Relaxed structures: amorphous SiO2/HfO2 with an oxide layer of 50% B and 50% Na

Each slab has the added oxide between SiO2 below and HfO2 above. Learned potentials melted, quenched and relaxed it. DFT then relaxed only its middle, for up to 12 steps.

A slab (B4Hf24Na4O104Si24), relaxed in r2SCAN:
160
Lattice="10.5 0 0 0 10.5 0 0 0 28" pbc="T T F"
O 4.651 5.591 5.042
O 7.371 4.934 5.07
O 1.428 1.684 5.318
O 9.384 2.866 5.312
O 2.756 3.813 5.278
O 6.246 7.569 5.257
O 9.777 0.232 5.582
Si 6.162 5.963 5.559
O 4.251 1.66 5.744
Si 10.389 1.69 5.886
O 6.855 2.518 5.922
Si 8.045 3.649 5.899
Si 3.29 5.213 5.861
O 2.093 6.323 5.873
O 6.211 10.37 5.883
Si 2.782 2.344 5.966
O 8.3 8.687 6.03
O 0.492 8.458 6.22
Si 6.706 8.83 6.203
Si 5.757 1.38 6.357
Si 9.676 9.382 6.466
Si 1.117 7.121 6.912
O 6.214 5.723 7.165
O 8.59 4.231 7.338
O 3.717 4.89 7.391
O 10.267 6.33 7.398
O 10.495 1.789 7.517
O 2.528 2.356 7.585
O 6.161 8.542 7.7
O 5.701 1.542 7.97
O 9.468 9.701 8.036
O 0.676 4.146 8.202
Si 9.78 4.975 8.164
Si 5.046 5.304 8.197
O 2.06 7.514 8.183
Si 1.121 2.605 8.359
O 5.427 3.949 9.048
Si 6.236 7.943 9.181
O 5.296 6.564 9.25
Si 5.528 2.343 9.353
O 7.877 7.971 9.503
Si 9.127 9.063 9.467
O 9.326 5.285 9.659
Si 1.564 7.774 9.774
O 1.086 2.232 9.94
O 0.111 8.534 9.911
O 5.454 8.971 10.143
O 4.254 1.853 10.205
O 6.824 1.852 10.192
O 8.641 10.318 10.349
O 1.163 6.369 10.514
O 2.818 8.451 10.547
O 9.15 2.358 10.895
Si 10.27 5.627 10.938
Si 8.043 1.193 10.959
Si 0.179 2.66 11.232
Si 4.264 8.87 11.249
O 0.338 4.241 11.567
Si 4.243 1.47 11.817
O 9.256 6.42 11.895
O 4.144 10.334 11.925
O 2.72 1.991 12.248
O 4.74 7.791 12.339
O 7.807 0.718 12.512
Na 3.62 4.12 12.56
O 0.454 1.935 12.676
O 5.233 2.335 12.65
O 7.746 8.51 12.65
O 6.623 6.255 12.752
B 5.242 6.628 12.945
Si 8.084 6.936 12.903
O 10.096 9.675 12.994
Si 8.459 9.866 13.106
B 1.744 1.963 13.173
O 4.457 5.847 13.662
Na 5.977 3.837 14.191
O 8.82 6.719 14.349
B 10.115 9.676 14.399
O 1.885 2.116 14.522
O 8.699 9.944 14.752
Na 9.679 2.147 15.018
Na 2.568 6.665 14.954
O 0.305 4.866 15.144
O 3.767 3.562 15.206
O 8.098 4.329 15.174
Si 9.289 5.428 15.231
O 0.666 9.538 15.162
B 2.669 2.837 15.412
O 2.13 2.877 16.7
O 6.039 3.074 16.874
O 9.299 5.798 16.869
O 2.594 8.271 16.869
O 6.024 8.359 16.935
O 2.604 0.278 17.026
O 5.988 0.32 16.972
O 9.542 0.462 17.025
O 2.544 5.479 16.986
O 5.962 5.564 16.979
O 9.5 8.445 17.033
O 9.514 3.214 17.066
Hf 4.352 4.308 17.174
Hf 0.826 9.527 17.225
Hf 7.664 4.237 17.294
Hf 0.72 4.339 17.258
Hf 7.785 9.576 17.283
Hf 4.296 9.512 17.386
Hf 5.988 1.676 18.446
Hf 2.451 1.637 18.503
Hf 9.535 1.745 18.529
O 4.159 2.809 18.517
Hf 2.545 6.919 18.473
Hf 6.022 6.953 18.474
Hf 9.487 7.057 18.521
O 7.714 2.791 18.747
O 0.821 8.066 18.699
O 0.821 2.871 18.761
O 4.271 8.075 18.793
O 7.734 8.12 18.763
O 0.778 0.3 18.934
O 7.742 0.282 18.929
O 4.261 5.54 18.922
O 0.669 5.574 18.866
O 7.761 5.561 18.921
O 4.283 0.292 18.977
O 2.504 1.441 20.619
O 5.999 1.439 20.613
O 9.508 1.442 20.611
O 2.505 6.689 20.616
O 6.002 6.69 20.615
O 9.505 6.693 20.613
O 2.503 4.167 20.809
O 6 4.169 20.804
O 9.502 4.17 20.806
O 2.505 9.416 20.807
O 6.001 9.418 20.811
O 9.504 9.422 20.807
Hf 0.756 0.038 21.1
Hf 4.252 0.037 21.104
Hf 7.752 0.036 21.098
Hf 0.752 5.287 21.099
Hf 4.251 5.288 21.1
Hf 7.751 5.287 21.099
Hf 2.502 2.703 22.201
Hf 6 2.702 22.194
Hf 9.502 2.701 22.194
Hf 2.503 7.952 22.198
Hf 6.002 7.951 22.199
Hf 9.503 7.954 22.195
O 0.752 1.413 22.57
O 4.253 1.414 22.573
O 7.753 1.412 22.564
O 0.75 3.854 22.624
O 4.252 3.855 22.626
O 7.749 3.852 22.62
O 0.753 6.664 22.567
O 4.252 6.662 22.571
O 7.754 6.663 22.567
O 0.753 9.105 22.625
O 4.251 9.104 22.631
O 7.753 9.103 22.624

A slab (B4Hf24Na4O104Si24), relaxed in r2SCAN:
160
Lattice="10.5 0 0 0 10.5 0 0 0 28" pbc="T T F"
O 0.847 8.879 5.006
O 0.932 1.259 5.222
O 0.265 6.257 5.333
O 2.784 7.264 5.348
Si 1.23 7.497 5.776
O 1.045 3.868 5.927
Si 0.783 10.255 5.857
O 8.918 4.305 5.995
O 5.348 8.243 5.958
O 4.71 5.647 6.086
Si 10.377 4.962 6.24
Si 4.135 7.156 6.205
Si 1.398 2.364 6.351
O 9.794 10.191 6.453
O 8.168 1.87 6.577
O 4.761 0.127 6.742
O 2.973 2.084 6.652
O 6.418 3.913 6.773
Si 7.937 3.423 6.95
O 2.071 10.156 6.875
Si 5.804 9.42 7.026
O 7.31 9.97 6.958
Si 8.584 0.428 7.2
Si 3.33 0.616 7.282
Si 5.347 4.935 7.402
O 1.03 7.616 7.406
O 0.608 2.029 7.732
O 10.328 5.417 7.802
O 3.703 7.353 7.764
O 4.253 4.157 8.311
O 5.888 6.121 8.424
O 8.192 3.64 8.523
O 5.713 8.797 8.53
Si 0.256 6.779 8.571
O 9.165 0.664 8.722
Si 4.938 7.411 8.82
O 3.46 0.611 8.889
O 9.627 7.88 8.973
Si 10.483 1.513 9.122
Si 3.949 3.643 9.814
O 1.063 0.638 9.939
O 1.057 6.262 9.883
O 2.578 2.808 9.951
O 10.036 2.727 10.088
Si 8.507 3.249 10.067
Si 2.628 1.154 10.191
O 5.099 2.615 10.261
O 4.409 7.349 10.342
Si 9.271 8.215 10.509
O 7.543 2.084 10.582
O 8.44 9.532 10.816
O 5.978 0.081 10.929
O 8.383 6.958 10.946
O 3.93 4.824 10.96
Si 6.085 1.706 11.142
O 8.337 4.431 11.136
O 0.208 8.183 11.337
Si 3.946 6.353 11.525
Si 0.913 6.698 11.452
O 3.047 0.718 11.636
Si 7.163 9.847 11.771
Si 8.689 5.747 11.962
O 2.426 6.704 12.043
Na 1.018 10.179 12.096
O 10.315 5.8 12.269
O 6.651 8.476 12.494
O 5.813 1.987 12.725
O 4.99 6.452 12.766
O 7.616 0.398 12.889
Na 3.861 3.32 13.044
O 7.631 6.037 13.161
Si 6.391 7.105 13.358
Na 4.264 0.403 13.539
B 6.906 1.465 13.642
O 10.089 9.788 13.7
O 7.761 2.591 13.919
Na 8.069 9.345 14.495
B 10.341 0.159 14.614
O 3.572 2.019 14.814
O 6.397 0.814 14.861
O 6.338 7.53 14.895
Si 8.808 2.596 15.128
O 9.862 3.798 15.074
O 2.151 3.937 15.129
O 1.16 0.188 15.236
O 9.478 1.085 15.21
O 1.648 8.23 15.417
B 2.825 2.799 15.518
B 1.867 9.524 15.651
Hf 0.729 4.213 16.5
O 7.916 2.773 16.553
O 7.721 9.319 16.686
O 2.697 9.948 16.673
Hf 6.407 0.534 16.792
O 10.181 6.014 16.768
O 7.545 5.808 16.863
O 5.05 5.889 16.943
O 5.201 9.389 16.908
O 2.526 2.531 16.965
Hf 6.42 7.618 16.969
O 5.38 2.394 17.069
O 0.025 2.423 17.186
Hf 1.003 7.461 17.218
O 0.073 9.406 17.249
Hf 6.335 4.224 17.285
Hf 1.116 0.746 17.428
O 2.098 5.576 17.443
O 7.804 0.747 18.325
Hf 3.919 2.242 18.45
Hf 8.899 5.904 18.422
Hf 3.741 6.078 18.434
O 2.572 7.839 18.441
Hf 8.902 9.42 18.386
Hf 3.814 9.457 18.397
Hf 8.949 2.467 18.464
O 7.763 7.676 18.568
O 2.549 0.679 18.818
O 7.589 4.101 18.791
O 4.738 4.176 18.846
O 5.093 0.62 18.871
O 10.196 4.255 18.852
O 10.265 7.542 18.912
O 5.054 7.697 18.852
O 10.228 0.709 18.97
O 3.837 2.43 20.56
O 9.084 2.429 20.557
O 3.832 5.922 20.562
O 9.081 5.922 20.564
O 3.835 9.421 20.564
O 9.083 9.419 20.562
O 1.109 2.425 20.757
O 6.36 2.424 20.752
O 1.107 5.924 20.766
O 6.358 5.923 20.759
O 1.109 9.421 20.76
O 6.359 9.422 20.757
Hf 5.247 0.674 21.046
Hf 10.497 0.673 21.044
Hf 5.243 4.173 21.045
Hf 10.494 4.173 21.049
Hf 5.244 7.671 21.046
Hf 10.494 7.673 21.052
Hf 2.581 2.424 22.144
Hf 7.831 2.424 22.141
Hf 2.58 5.922 22.149
Hf 7.829 5.922 22.147
Hf 2.58 9.422 22.148
Hf 7.829 9.421 22.145
O 3.874 0.675 22.516
O 9.123 0.676 22.511
O 3.872 4.173 22.519
O 9.123 4.172 22.521
O 3.871 7.672 22.517
O 9.121 7.673 22.522
O 1.434 0.674 22.57
O 6.684 0.675 22.57
O 1.431 4.171 22.576
O 6.682 4.172 22.57
O 1.431 7.675 22.58
O 6.681 7.674 22.573
